Relaxed structures from a DFT study of interstitial H in amorphous In-Ga-Zn oxide (In:Ga:Zn = 5:1:6)

They can include metastable forms and reference structures, such as a clean host or a free molecule. Learned potentials proposed many of the starting structures, and made any amorphous part.

A periodic cell (Ga6HIn30O90Zn36, charge -1), relaxed in r2SCAN:
163
Lattice="12.6607 0 0 0 12.6607 0 0 0 12.6607" pbc="T T T"
Zn 0.459 7.115 0.03
O 7.767 0.228 0.156
O 10.074 3.758 0.191
Zn 2.42 2.266 0.307
O 5.715 6.965 0.321
O 2.176 11.932 0.275
O 11.254 7.967 0.465
In 3.822 6.031 0.606
In 2.617 9.842 0.643
Zn 5.499 2.391 0.749
O 6.909 3.655 0.712
O 2.778 4.207 0.676
O 6.89 9.485 0.827
In 6.227 11.483 0.825
In 11.707 0.101 1.409
O 3.289 7.88 1.426
In 6.85 5.623 1.474
O 11.943 2.255 1.628
O 8.61 6.893 1.613
Zn 5.167 8.574 1.621
O 4.449 10.477 1.611
O 11.719 10.536 1.605
Zn 9.667 10.656 1.647
Ga 10.351 3.213 1.949
O 0.647 6.69 1.936
Zn 8.183 0.84 1.951
O 2.401 1.783 2.176
Zn 2.393 12.47 2.212
O 4.822 5.194 2.325
Zn 11.673 7.823 2.414
Zn 7.716 8.46 2.382
O 9.885 12.52 2.377
O 8.846 2.474 2.643
Zn 0.207 4.97 2.556
O 2.012 10.011 2.625
O 5.4 2.505 2.666
O 6.51 12.565 2.671
In 3.428 3.618 2.878
O 10.976 4.677 2.891
O 0.467 12.529 2.907
O 8.581 10.011 3.144
In 2.103 7.816 3.196
O 5.988 7.777 3.195
Zn 7.233 3.278 3.319
Zn 9.493 5.941 3.309
O 7.624 5.194 3.45
In 0.548 1.973 3.458
In 0.178 10.44 3.462
O 1.4 3.906 3.603
Zn 4.039 10.397 3.6
Zn 4.789 6.354 3.915
O 10.396 7.617 3.852
O 3.473 12.273 3.897
O 2.85 6.001 4.029
O 0.224 8.336 4.014
Zn 7.354 11.341 4.004
In 5.064 0.985 4.054
O 11.257 2.02 4.414
In 10.341 0.15 4.487
O 3.612 8.693 4.578
O 11.046 10.767 4.556
O 5.775 10.524 4.755
O 8.351 0.093 4.922
O 3.893 2.679 4.878
Zn 5.885 8.604 5.01
In 9.502 9.234 4.98
Zn 10.814 3.801 5.074
O 6.982 2.754 5.191
Ga 1.73 5.313 5.301
Zn 7.671 6.03 5.253
O 7.793 8.005 5.341
O 1.026 1.166 5.351
O 9.853 5.468 5.377
O 12.54 4.956 5.524
In 11.759 6.932 5.528
O 1.212 10.636 5.481
Zn 2.292 12.311 5.469
O 5.447 5.643 5.632
Zn 5.357 3.691 5.722
O 5.791 0.475 6.09
Ga 7.536 1.26 6.069
Zn 2.32 2.314 6.242
In 2.402 8.99 6.25
O 1.328 7.053 6.264
O 11.158 8.714 6.538
In 12.043 10.648 6.494
Zn 5.402 11.23 6.524
O 8.638 10.361 6.633
O 10.977 12.463 6.633
Zn 12.15 1.382 6.653
O 2.226 4.189 6.673
H 7.634 5.423 6.779
O 10.897 2.96 7.022
O 3.061 0.663 7.077
O 5.587 8.218 7.08
O 3.583 10.636 7.089
Zn 9.335 5.426 7.294
Ga 5.364 6.411 7.31
Zn 7.532 8.871 7.259
Zn 4.824 1.355 7.584
In 12.598 4.138 7.631
O 8.346 1.147 7.723
O 5.304 3.295 7.702
O 11.198 5.955 7.848
In 9.222 11.864 7.946
O 0.756 2.205 7.95
O 8.708 7.556 8.128
Zn 3.409 4.216 8.22
O 3.779 6.11 8.216
Zn 1.723 6.753 8.223
O 2.518 8.522 8.348
O 6.132 10.634 8.261
O 0.479 11.026 8.313
In 2.538 11.912 8.528
In 10.744 8.065 8.551
O 8.54 4.169 8.698
In 4.483 9.348 8.748
In 9.857 2.451 8.804
Ga 6.705 3.913 8.808
O 6.257 5.767 8.921
O 1.109 5.148 9.128
O 10.394 10.103 9.128
O 10.642 0.183 9.392
O 4.841 0.653 9.38
O 0.028 7.812 9.403
Ga 11.728 11.383 9.494
Zn 1.536 2.082 9.659
O 11.426 3.618 9.832
In 8.023 6.628 9.832
O 3.157 3.279 9.871
In 6.252 11.925 9.886
In 11.884 5.739 10.021
Zn 4.593 6.5 10.029
In 1.35 9.287 10.044
O 8.264 11.639 9.964
O 3.112 10.516 10.054
O 5.438 8.213 10.203
O 2.023 0.321 10.272
O 6.458 3.136 10.438
O 10.212 6.868 10.394
Zn 4.722 2.291 10.524
Zn 9.05 9.933 10.663
O 9.323 2.058 10.834
O 12.601 10.76 10.983
In 1.947 4.549 11.181
O 8.199 8.338 11.169
O 3.251 6.143 11.274
In 9.427 0.071 11.442
Zn 3.586 12.364 11.476
O 1.033 2.592 11.586
O 5.294 11.454 11.636
Zn 0.748 12.462 11.638
In 8.172 3.539 11.738
O 8.073 5.617 11.652
In 11.586 2.794 11.785
O 0.148 5.422 11.871
Zn 6.373 8.49 11.853
O 11.596 0.589 12.05
O 1.296 8.771 12.115
O 4.195 1.589 12.297
O 9.859 10.757 12.287
In 9.504 7.057 12.391
Zn 11.718 9.784 12.454

A periodic cell (Ga6HIn30O90Zn36, charge -1), relaxed in HSE06:
163
Lattice="12.6607 0 0 0 12.6607 0 0 0 12.6607" pbc="T T T"
Zn 0.468 7.135 0.028
O 7.798 0.174 0.163
O 10.085 3.649 0.184
Zn 2.407 2.298 0.33
O 5.724 6.929 0.338
O 2.185 11.923 0.272
O 11.249 7.977 0.448
In 3.825 6.014 0.629
In 2.631 9.839 0.646
O 6.914 3.67 0.705
O 2.743 4.226 0.733
Zn 5.489 2.422 0.779
O 6.877 9.465 0.809
In 6.23 11.458 0.822
In 11.704 0.1 1.424
O 3.292 7.86 1.435
In 6.849 5.61 1.501
O 8.606 6.889 1.593
Zn 5.168 8.552 1.62
O 4.452 10.454 1.612
O 11.71 10.545 1.605
Zn 9.663 10.675 1.646
O 11.954 2.225 1.677
Zn 8.183 0.823 1.948
O 0.633 6.691 1.934
Ga 10.363 3.182 1.955
O 2.408 1.779 2.193
Zn 2.386 12.467 2.213
O 4.817 5.174 2.342
Zn 11.675 7.827 2.396
Zn 7.709 8.454 2.374
O 9.894 12.522 2.396
Zn 0.224 4.956 2.542
O 8.848 2.459 2.64
O 1.994 10.003 2.607
O 5.414 2.5 2.692
O 6.496 12.554 2.655
In 3.414 3.614 2.899
O 10.979 4.66 2.87
O 0.469 12.519 2.905
O 8.575 10.008 3.139
In 2.093 7.821 3.184
O 5.983 7.774 3.208
Zn 9.512 5.935 3.299
Zn 7.257 3.27 3.354
O 7.64 5.192 3.444
In 0.554 1.954 3.477
In 0.176 10.444 3.458
O 1.392 3.887 3.614
Zn 4.042 10.391 3.6
O 10.4 7.627 3.838
Zn 4.762 6.357 3.919
O 3.476 12.267 3.904
O 2.82 6.009 4.021
O 0.222 8.344 3.996
Zn 7.342 11.346 3.994
In 5.042 0.985 4.051
In 10.328 0.147 4.5
O 11.269 1.998 4.465
O 3.587 8.692 4.571
O 11.043 10.772 4.554
O 5.773 10.527 4.763
O 8.344 0.091 4.926
O 3.901 2.686 4.881
Zn 5.905 8.615 5.013
In 9.511 9.245 4.965
Zn 10.823 3.808 5.078
O 7.017 2.785 5.231
Zn 7.673 6.032 5.242
Ga 1.726 5.331 5.311
O 7.819 8.012 5.323
O 1.039 1.152 5.355
O 9.864 5.483 5.365
O 12.537 4.988 5.519
In 11.773 6.958 5.485
O 1.188 10.628 5.475
Zn 2.304 12.295 5.49
O 5.429 5.66 5.637
Zn 5.368 3.698 5.735
O 5.78 0.503 6.078
Ga 7.533 1.262 6.07
Zn 2.315 2.316 6.24
In 2.39 8.999 6.236
O 1.322 7.07 6.253
O 11.172 8.709 6.526
In 12.031 10.65 6.486
Zn 5.376 11.252 6.519
Zn 12.134 1.395 6.639
O 10.972 12.455 6.636
O 2.217 4.196 6.668
O 8.663 10.346 6.656
H 7.608 5.445 6.78
O 10.885 2.986 7.039
O 3.539 10.664 7.045
O 3.055 0.679 7.114
O 5.628 8.232 7.088
Zn 7.594 8.808 7.232
Zn 9.353 5.444 7.272
Ga 5.375 6.429 7.315
Zn 4.825 1.366 7.605
In 12.597 4.151 7.618
O 8.367 1.146 7.709
O 5.302 3.321 7.715
O 0.731 2.227 7.945
O 11.221 5.934 7.876
In 9.222 11.866 7.952
O 8.767 7.502 8.114
Zn 3.389 4.25 8.226
O 3.792 6.13 8.218
Zn 1.688 6.779 8.221
O 2.531 8.537 8.32
O 6.059 10.693 8.274
O 0.457 11.027 8.301
In 10.791 8.046 8.54
In 2.498 11.906 8.518
O 8.527 4.208 8.699
In 4.471 9.37 8.729
In 9.825 2.487 8.798
Ga 6.688 3.954 8.817
O 6.276 5.812 8.93
O 1.104 5.143 9.121
O 10.395 10.053 9.136
O 10.63 0.124 9.416
O 4.893 0.711 9.41
O 0.072 7.809 9.381
Ga 11.716 11.331 9.497
Zn 1.544 2.09 9.645
In 8.112 6.553 9.808
O 3.142 3.293 9.868
O 11.394 3.609 9.858
In 6.233 11.933 9.904
In 11.886 5.716 10.025
Zn 4.588 6.528 10.03
In 1.379 9.277 10.047
O 3.097 10.533 10.011
O 8.238 11.616 9.95
O 5.332 8.27 10.243
O 2.012 0.326 10.261
O 10.261 6.894 10.402
Zn 4.728 2.34 10.534
O 6.457 3.202 10.452
Zn 9.027 9.909 10.643
O 9.267 2.026 10.792
O 12.609 10.727 10.98
O 8.184 8.294 11.125
In 1.941 4.551 11.18
O 3.299 6.071 11.3
In 9.417 0.049 11.413
Zn 3.583 12.431 11.489
O 1.027 2.61 11.59
O 8.163 5.585 11.631
Zn 0.754 12.428 11.629
In 8.179 3.52 11.745
O 5.28 11.51 11.655
In 11.59 2.746 11.763
Zn 6.374 8.435 11.838
O 0.17 5.449 11.853
O 11.599 0.571 12.068
O 1.376 8.75 12.093
O 4.185 1.646 12.306
O 9.842 10.742 12.268
In 9.499 7.078 12.38
Zn 11.674 9.802 12.449

A periodic cell (Ga6HIn30O90Zn36, charge -1), relaxed in r2SCAN:
163
Lattice="12.6607 0 0 0 12.6607 0 0 0 12.6607" pbc="T T T"
O 7.768 0.245 0.108
Zn 2.465 2.203 0.229
O 10.098 3.775 0.187
Zn 0.482 7.082 0.164
O 5.717 7.017 0.316
O 2.207 11.926 0.269
O 11.274 7.968 0.526
Zn 5.525 2.36 0.644
O 2.889 4.161 0.601
In 3.844 6.047 0.593
O 6.955 3.605 0.72
In 2.631 9.845 0.663
O 6.933 9.493 0.81
In 6.238 11.477 0.805
In 6.909 5.633 1.314
In 11.695 0.088 1.405
O 3.278 7.869 1.446
O 11.887 2.239 1.631
O 8.639 6.968 1.623
Zn 5.175 8.567 1.625
O 4.48 10.454 1.607
O 11.724 10.532 1.625
Zn 9.669 10.635 1.654
Zn 8.178 0.81 1.915
Ga 10.294 3.179 1.937
O 2.329 1.793 2.099
O 0.613 6.678 2.069
Zn 2.403 12.497 2.195
O 4.838 5.18 2.282
Zn 7.687 8.486 2.396
O 9.872 12.5 2.376
O 5.336 2.456 2.546
Zn 11.649 7.849 2.488
O 2.037 10.033 2.642
O 8.817 2.42 2.658
O 6.535 12.538 2.657
In 3.41 3.591 2.757
Zn 12.649 5.085 2.914
O 0.47 12.553 2.895
O 10.778 4.62 2.965
Zn 7.156 3.276 3.15
In 2.136 7.834 3.239
O 5.983 7.789 3.221
O 8.603 9.993 3.177
O 7.568 5.18 3.296
Zn 9.419 5.979 3.269
In 0.522 2.017 3.411
In 0.2 10.497 3.466
O 1.424 3.936 3.577
Zn 4.064 10.431 3.599
Zn 4.871 6.288 3.88
O 3.503 12.31 3.862
In 5.119 1.015 4.038
O 10.412 7.532 3.985
O 0.239 8.431 4.021
Zn 7.37 11.345 4.013
O 2.936 6.041 4.11
O 11.24 2.043 4.441
In 10.312 0.176 4.477
O 3.628 8.744 4.595
O 11.044 10.785 4.561
O 3.796 2.692 4.739
O 5.799 10.515 4.758
O 8.341 0.076 4.988
O 6.778 2.596 5
Zn 5.854 8.598 5.035
In 9.499 9.227 5.014
Zn 10.634 3.816 5.051
O 12.413 5.231 5.054
Zn 7.62 6.031 5.114
Ga 1.658 5.267 5.167
O 1.014 1.219 5.295
O 7.783 7.973 5.373
Zn 2.266 12.354 5.385
O 9.305 5.157 5.532
O 1.237 10.669 5.497
Zn 5.262 3.678 5.582
In 11.977 7.169 5.58
O 5.707 5.603 5.668
O 5.786 0.42 6.114
Ga 7.495 1.286 6.085
Zn 2.349 2.327 6.182
O 1.386 7.105 6.268
In 2.454 9.035 6.284
In 12.055 10.732 6.483
Zn 5.468 11.169 6.547
Zn 12.16 1.433 6.589
O 1.879 4.186 6.628
O 11.174 8.807 6.594
O 10.97 12.519 6.62
O 8.65 10.322 6.684
O 2.924 0.584 7.043
O 10.922 3.047 7.002
O 5.596 8.198 7.089
O 3.645 10.613 7.152
O 4.483 3.12 7.339
Ga 5.382 6.391 7.335
Zn 7.561 8.802 7.283
Zn 9.542 5.477 7.379
Zn 4.698 1.145 7.55
O 8.409 1.214 7.697
In 12.609 4.095 7.742
O 11.413 6.009 7.744
H 5.325 3.336 7.852
In 9.231 11.895 7.928
O 0.717 2.144 8.005
O 8.786 7.418 8.068
O 3.787 6.077 8.176
Zn 1.713 6.799 8.217
Zn 3.072 4.287 8.251
O 6.177 10.607 8.298
O 0.455 10.993 8.32
O 2.53 8.536 8.389
In 2.46 11.847 8.515
In 10.773 8.089 8.579
Ga 6.964 3.862 8.72
In 9.922 2.487 8.802
In 4.505 9.35 8.796
O 8.763 4.403 8.868
O 6.333 5.767 8.884
O 1.208 5.162 9.155
O 10.392 10.088 9.171
O 10.665 0.172 9.388
O 4.888 0.687 9.385
O 0.055 7.806 9.432
Ga 11.729 11.361 9.521
Zn 1.574 2.051 9.678
O 11.507 3.673 9.818
In 8.092 6.547 9.847
O 3.163 3.284 9.911
In 6.282 11.947 9.886
Zn 4.646 6.438 10.007
O 8.293 11.67 9.954
In 11.977 5.789 10.069
In 1.385 9.254 10.118
O 3.113 10.512 10.092
O 5.432 8.183 10.215
O 2.031 0.286 10.261
O 6.563 3.201 10.427
O 10.253 6.852 10.398
Zn 4.806 2.366 10.465
Zn 9.041 9.956 10.677
O 9.419 2.088 10.825
O 12.624 10.74 10.998
O 8.219 8.326 11.12
In 1.997 4.536 11.236
O 3.285 6.161 11.26
In 9.459 0.081 11.43
Zn 3.614 12.335 11.423
O 1.033 2.577 11.583
O 5.321 11.408 11.614
Zn 0.769 12.451 11.648
In 8.226 3.549 11.742
In 11.607 2.793 11.789
O 8.081 5.652 11.772
Zn 6.396 8.518 11.827
O 0.207 5.436 11.909
O 11.615 0.577 12.048
O 4.226 1.556 12.203
O 1.274 8.753 12.185
O 9.875 10.752 12.299
In 9.531 7.122 12.4
Zn 11.758 9.773 12.483

A periodic cell (Ga6HIn30O90Zn36, charge -1), relaxed in HSE06:
163
Lattice="12.6607 0 0 0 12.6607 0 0 0 12.6607" pbc="T T T"
O 7.807 0.195 0.11
Zn 2.444 2.23 0.246
O 10.109 3.683 0.164
Zn 0.496 7.108 0.158
O 5.729 6.983 0.337
O 2.216 11.922 0.269
O 11.271 7.98 0.503
O 2.863 4.175 0.636
In 3.85 6.036 0.617
Zn 5.505 2.396 0.66
O 6.955 3.619 0.702
In 2.648 9.849 0.672
O 6.919 9.476 0.806
In 6.247 11.457 0.804
In 6.924 5.621 1.325
In 11.692 0.098 1.424
O 3.287 7.857 1.462
O 8.645 6.963 1.611
Zn 5.178 8.552 1.635
O 4.486 10.441 1.609
O 11.721 10.548 1.623
O 11.897 2.216 1.676
Zn 9.671 10.655 1.659
Zn 8.183 0.795 1.912
Ga 10.306 3.158 1.928
O 2.328 1.795 2.113
O 0.608 6.695 2.063
Zn 2.402 12.5 2.199
O 4.825 5.163 2.302
Zn 7.687 8.475 2.394
O 9.884 12.504 2.398
Zn 11.651 7.862 2.465
O 8.815 2.418 2.632
O 5.343 2.452 2.559
O 2.03 10.04 2.63
O 6.529 12.531 2.642
In 3.405 3.581 2.772
O 10.788 4.611 2.933
Zn 0.002 5.084 2.887
O 0.473 12.551 2.897
Zn 7.171 3.271 3.169
In 2.135 7.846 3.235
O 5.981 7.783 3.239
O 8.601 9.99 3.175
O 7.579 5.18 3.289
Zn 9.44 5.971 3.271
In 0.524 2.009 3.429
In 0.203 10.511 3.46
O 1.419 3.927 3.586
Zn 4.069 10.435 3.603
Zn 4.845 6.286 3.888
O 3.512 12.317 3.87
In 5.112 1.026 4.044
O 10.416 7.553 3.966
O 0.242 8.455 3.991
Zn 7.363 11.35 4.005
O 2.905 6.062 4.12
In 10.305 0.171 4.496
O 11.241 2.025 4.47
O 3.608 8.753 4.594
O 11.046 10.79 4.56
O 3.808 2.704 4.739
O 5.802 10.515 4.766
O 8.338 0.076 4.991
O 6.784 2.591 5.009
Zn 10.649 3.821 5.045
O 12.405 5.276 5.013
Zn 5.874 8.605 5.043
In 9.505 9.237 5.005
Zn 7.611 6.026 5.107
Ga 1.637 5.261 5.159
O 1.023 1.228 5.302
O 7.81 7.974 5.362
Zn 2.268 12.355 5.395
O 9.312 5.164 5.506
In 11.998 7.208 5.528
O 1.224 10.67 5.496
Zn 5.281 3.672 5.623
O 5.703 5.616 5.677
O 5.773 0.434 6.114
Ga 7.487 1.279 6.091
Zn 2.356 2.338 6.186
O 1.368 7.139 6.262
In 2.447 9.042 6.28
In 12.051 10.727 6.474
Zn 5.446 11.178 6.546
Zn 12.158 1.435 6.596
O 1.838 4.197 6.627
O 11.185 8.801 6.582
O 10.975 12.506 6.626
O 8.675 10.317 6.699
O 10.921 3.058 7.013
O 2.91 0.574 7.066
O 5.631 8.204 7.096
O 3.62 10.614 7.137
O 4.417 3.113 7.339
Zn 7.607 8.764 7.268
Zn 9.568 5.487 7.351
Ga 5.397 6.4 7.352
Zn 4.683 1.145 7.568
O 8.433 1.202 7.682
In 12.603 4.082 7.777
O 11.431 5.99 7.769
H 5.247 3.338 7.851
In 9.24 11.893 7.937
O 0.703 2.146 8.023
O 8.825 7.395 8.067
O 3.8 6.087 8.18
Zn 1.679 6.816 8.206
Zn 3.046 4.316 8.26
O 6.127 10.645 8.31
O 0.439 10.983 8.308
O 2.538 8.538 8.379
In 2.431 11.831 8.512
In 10.806 8.065 8.563
Ga 6.924 3.882 8.688
In 9.87 2.536 8.778
O 8.744 4.42 8.835
In 4.496 9.364 8.784
O 6.351 5.823 8.91
O 1.208 5.163 9.159
O 10.393 10.03 9.183
O 10.659 0.1 9.413
O 4.924 0.723 9.403
O 0.079 7.805 9.426
Ga 11.723 11.297 9.522
Zn 1.596 2.054 9.683
O 11.481 3.682 9.816
In 8.154 6.497 9.837
O 3.153 3.301 9.921
O 8.272 11.65 9.943
In 6.268 11.95 9.898
Zn 4.645 6.462 10.012
In 11.986 5.789 10.075
In 1.416 9.236 10.124
O 3.102 10.523 10.061
O 2.022 0.281 10.255
O 5.34 8.235 10.259
O 6.576 3.242 10.426
O 10.282 6.864 10.402
Zn 4.818 2.404 10.465
Zn 9.024 9.935 10.663
O 9.405 2.066 10.783
O 12.635 10.704 10.996
O 8.21 8.293 11.1
In 1.998 4.542 11.25
O 3.324 6.113 11.291
In 9.459 0.059 11.4
Zn 3.613 12.389 11.432
O 1.014 2.595 11.585
O 5.316 11.465 11.633
Zn 0.773 12.415 11.641
In 11.591 2.745 11.734
In 8.227 3.533 11.733
O 8.146 5.63 11.764
Zn 6.398 8.47 11.824
O 0.23 5.47 11.893
O 11.616 0.558 12.066
O 4.21 1.607 12.204
O 1.358 8.74 12.168
O 9.862 10.738 12.285
In 9.53 7.133 12.391
Zn 11.712 9.794 12.476

A periodic cell (Ga6HIn30O90Zn36, charge -1), relaxed in r2SCAN:
163
Lattice="12.6607 0 0 0 12.6607 0 0 0 12.6607" pbc="T T T"
Zn 0.443 7.131 0.013
O 7.812 0.208 0.133
O 10.151 3.85 0.162
O 5.596 6.886 0.32
O 2.172 11.986 0.293
Zn 2.215 2.469 0.442
O 11.25 7.952 0.471
O 6.971 3.65 0.629
In 2.546 9.852 0.607
In 3.648 5.96 0.687
In 6.202 11.477 0.704
O 6.764 9.463 0.806
Zn 5.514 2.474 0.865
O 2.3 4.352 1.145
In 11.737 0.135 1.41
In 6.851 5.585 1.371
O 3.237 7.854 1.433
O 4.39 10.477 1.502
O 11.72 10.579 1.509
O 8.627 6.862 1.551
Zn 5.092 8.544 1.612
Zn 9.672 10.656 1.567
O 12.02 2.265 1.762
Ga 10.421 3.257 1.895
O 0.622 6.63 1.906
Zn 8.196 0.823 1.951
O 4.809 5.076 2.243
Zn 2.364 12.462 2.21
O 2.414 1.782 2.251
Zn 0.541 4.76 2.261
Zn 7.712 8.435 2.253
O 9.899 12.498 2.346
Zn 11.618 7.597 2.452
O 8.941 2.457 2.608
O 1.952 9.957 2.591
O 6.504 12.493 2.581
O 5.522 2.484 2.763
In 3.427 3.593 3.005
O 11.045 4.636 2.969
O 0.456 12.481 2.95
O 8.586 9.945 3.082
Zn 9.469 5.837 3.247
In 2.068 7.747 3.201
O 5.997 7.748 3.158
O 7.591 5.178 3.327
Zn 7.371 3.251 3.393
In 0.094 10.35 3.391
Zn 4.036 10.363 3.498
In 0.598 1.877 3.578
O 1.379 3.83 3.8
Zn 4.852 6.266 3.836
O 3.479 12.225 3.838
In 5.103 0.879 4.007
O 2.905 5.907 4.042
O 10.363 7.436 3.971
O 0.167 8.241 3.981
Zn 7.373 11.301 3.97
In 10.313 0.087 4.463
O 3.602 8.676 4.486
O 10.998 10.712 4.518
O 8.296 0.198 4.733
O 11.39 1.899 4.655
O 5.75 10.536 4.708
O 3.972 2.635 4.899
Zn 5.883 8.613 4.935
Zn 10.815 3.812 4.96
In 9.446 9.164 4.957
Zn 7.677 6.018 5.177
O 7.168 2.853 5.291
Ga 1.677 5.166 5.252
O 1.243 1 5.443
O 1.106 10.454 5.399
Zn 2.293 12.045 5.405
O 9.402 5.151 5.451
O 7.732 7.965 5.496
O 12.454 4.96 5.613
O 5.659 5.608 5.553
In 11.864 6.99 5.625
Zn 5.457 3.619 5.7
Ga 7.559 1.247 6.044
O 5.781 0.508 6.059
Zn 2.538 2.187 6.235
O 1.414 6.996 6.191
In 2.472 8.985 6.192
O 8.512 10.509 6.403
Zn 12.17 1.339 6.549
O 11.069 8.752 6.498
In 12.013 10.635 6.484
Zn 5.351 11.253 6.491
O 10.965 12.44 6.603
O 2.203 4.084 6.69
O 3.376 10.968 6.762
O 5.34 8.305 6.946
O 10.779 3.133 7.032
Ga 5.412 6.5 7.175
Zn 9.583 4.864 7.341
Zn 7.337 9.161 7.251
O 8.427 1.072 7.65
O 3.166 1.079 7.748
O 5.402 3.237 7.669
In 12.619 4.047 7.656
O 11.058 6.144 7.725
Zn 5.089 1.246 7.882
In 9.219 11.796 7.904
O 0.508 2.077 8.03
Zn 3.58 4.085 8.101
O 6.931 5.92 8.073
Zn 2.026 6.632 8.059
O 2.599 8.479 8.245
O 5.988 10.576 8.24
O 4.004 5.982 8.254
O 0.543 11.085 8.269
In 10.578 8.179 8.501
In 2.581 11.846 8.538
Ga 6.723 4.134 8.648
O 8.473 8.452 8.619
O 8.527 3.903 8.739
In 9.94 2.277 8.792
In 4.568 9.155 8.881
O 10.462 10.282 8.944
O 1.085 5.255 9.002
Zn 1.882 1.915 9.319
O 10.664 0.243 9.391
O 12.539 7.956 9.356
Ga 11.795 11.469 9.451
In 6.188 12.358 9.647
O 11.427 3.756 9.71
O 3.178 3.282 9.81
In 7.846 6.865 9.805
In 11.846 5.906 9.871
O 8.176 11.667 9.889
In 1.324 9.264 9.967
O 3.163 10.364 9.963
O 5.643 7.82 10.125
O 5.852 4.431 10.246
Zn 4.754 6.056 10.215
O 2.161 0.286 10.324
O 10.093 6.904 10.256
Zn 8.833 9.898 10.453
Zn 4.864 2.827 10.782
O 9.512 2.083 10.895
In 1.781 4.517 10.936
O 12.63 10.792 10.944
O 6.7 1.966 10.957
O 3.225 5.916 11.341
In 9.447 0.021 11.383
O 8.206 8.364 11.37
O 8.076 5.632 11.539
O 5.297 11.831 11.513
O 1.003 2.65 11.595
In 11.553 2.828 11.631
In 8.203 3.563 11.62
Zn 0.768 12.517 11.615
Zn 3.611 0.051 11.697
H 6.913 1.302 11.657
O 0.099 5.52 11.717
Zn 6.369 8.324 11.907
O 1.342 8.733 12.03
O 11.639 0.616 12.059
O 9.819 10.711 12.17
In 9.552 6.996 12.323
O 4.069 1.958 12.388
Zn 11.638 9.789 12.371

A periodic cell (Ga6HIn30O90Zn36, charge -1), relaxed in HSE06:
163
Lattice="12.6607 0 0 0 12.6607 0 0 0 12.6607" pbc="T T T"
O 10.211 3.778 0.165
O 7.9 12.654 0.172
O 5.516 6.849 0.33
O 2.205 11.98 0.276
Zn 2.236 2.497 0.401
O 6.997 4.033 0.589
O 11.223 8.032 0.592
In 2.519 9.87 0.608
Zn 5.731 2.55 0.672
In 3.593 5.949 0.72
In 6.187 11.444 0.727
O 6.719 9.431 0.8
O 2.341 4.33 1.194
In 11.759 0.117 1.439
O 3.197 7.882 1.373
O 8.554 6.879 1.524
O 4.379 10.455 1.513
O 11.753 10.61 1.466
Zn 9.732 10.64 1.571
In 6.69 5.735 1.658
Zn 5.042 8.534 1.653
O 11.989 2.215 1.754
O 0.625 6.639 1.822
Ga 10.418 3.224 1.927
Zn 8.233 0.715 1.971
O 2.355 1.775 2.224
Zn 2.365 12.465 2.216
Zn 0.69 4.814 2.276
Zn 7.689 8.478 2.257
O 4.718 5.121 2.373
Zn 11.622 7.607 2.414
O 9.952 12.465 2.407
O 8.865 2.439 2.468
O 5.55 2.431 2.58
O 1.918 9.985 2.575
O 6.528 12.432 2.606
In 3.463 3.486 2.966
O 10.986 4.587 3.024
O 0.457 12.488 2.987
O 5.993 7.658 3.132
In 2.038 7.819 3.134
O 8.624 9.926 3.076
Zn 9.464 5.811 3.205
Zn 7.345 3.212 3.356
O 7.641 5.142 3.411
In 0.077 10.395 3.406
Zn 4.092 10.384 3.525
In 0.59 1.897 3.588
O 1.368 3.839 3.819
O 3.51 12.226 3.823
O 10.357 7.398 3.902
O 0.141 8.291 3.873
In 5.154 0.879 3.953
O 2.731 6.028 4.003
Zn 4.658 6.304 3.976
Zn 7.429 11.282 4.021
O 3.616 8.671 4.449
In 10.369 0.076 4.52
O 10.999 10.669 4.572
O 8.351 0.191 4.747
O 11.392 1.929 4.659
O 5.804 10.469 4.699
O 4.045 2.544 4.796
Zn 5.966 8.562 4.929
In 9.473 9.115 4.946
Zn 10.81 3.829 5.026
O 7.103 2.797 5.238
Zn 7.69 5.969 5.219
Ga 1.643 5.192 5.273
O 1.279 1.033 5.428
In 11.916 7.032 5.395
O 1.064 10.436 5.418
Zn 2.272 12.05 5.384
O 7.792 7.92 5.473
O 9.429 5.168 5.565
O 5.636 5.591 5.56
Zn 5.394 3.588 5.774
O 12.416 5.016 5.755
O 5.8 0.462 6.037
Ga 7.546 1.225 6.029
O 1.326 7.078 6.117
In 2.475 9.004 6.143
Zn 2.565 2.23 6.229
O 2.571 4.15 6.43
O 11.03 8.568 6.447
O 8.505 10.461 6.366
Zn 5.369 11.227 6.464
Zn 12.224 1.389 6.571
In 11.981 10.547 6.564
O 11.031 12.465 6.582
O 3.401 10.978 6.703
O 5.508 8.247 6.948
O 10.698 3.069 7.124
Ga 5.45 6.44 7.194
Zn 7.428 9.085 7.261
Zn 9.415 4.763 7.406
O 8.4 0.984 7.638
O 3.214 1.082 7.735
O 5.467 3.189 7.704
In 9.249 11.752 7.827
Zn 5.135 1.271 7.909
O 0.627 2.312 7.907
In 12.345 4.171 7.864
O 7.03 5.861 8.044
Zn 1.423 6.952 8.096
O 2.709 8.466 8.129
Zn 3.126 4.437 8.196
O 10.829 5.931 8.25
O 5.982 10.522 8.236
O 0.659 11.311 8.186
O 4.157 6.023 8.364
In 10.741 8.136 8.543
O 10.751 10.338 8.471
In 2.679 11.861 8.508
Ga 6.678 4.099 8.704
O 8.599 8.461 8.715
In 9.833 2.162 8.844
O 8.451 3.748 8.801
O 1.215 5.205 8.846
O 0.145 8.22 8.839
In 4.579 9.073 8.798
Zn 1.953 1.928 9.226
Ga 11.883 11.543 9.321
O 10.644 0.208 9.416
In 6.195 12.208 9.617
In 7.693 6.894 9.749
O 3.122 3.372 9.812
O 11.35 3.571 9.837
O 8.227 11.524 9.834
O 3.224 10.349 9.907
In 1.378 9.36 9.951
O 5.625 7.792 10.118
O 2.205 0.321 10.297
In 10.971 5.582 10.333
Zn 4.657 6.03 10.268
O 5.95 4.496 10.352
Zn 8.778 9.745 10.469
O 10.637 7.66 10.618
Zn 4.772 2.972 10.79
O 12.626 10.808 10.832
In 1.599 4.581 10.856
O 9.429 1.962 10.967
O 8.871 5.576 11.036
O 3.126 5.866 11.392
O 8.009 8.225 11.358
In 9.45 12.544 11.363
O 6.65 2.099 11.484
O 5.319 11.835 11.536
O 0.958 2.712 11.628
O 12.608 5.585 11.608
Zn 0.83 12.465 11.575
Zn 3.659 0.144 11.694
In 11.541 2.607 11.722
In 8.293 3.605 11.727
H 6.991 1.224 11.756
Zn 6.193 8.321 11.933
O 1.269 8.799 11.998
O 11.667 0.493 12.073
O 9.817 10.555 12.093
Zn 11.681 9.777 12.304
O 4.047 2.033 12.359
In 9.51 7.259 12.387
Zn 0.33 7.164 12.594
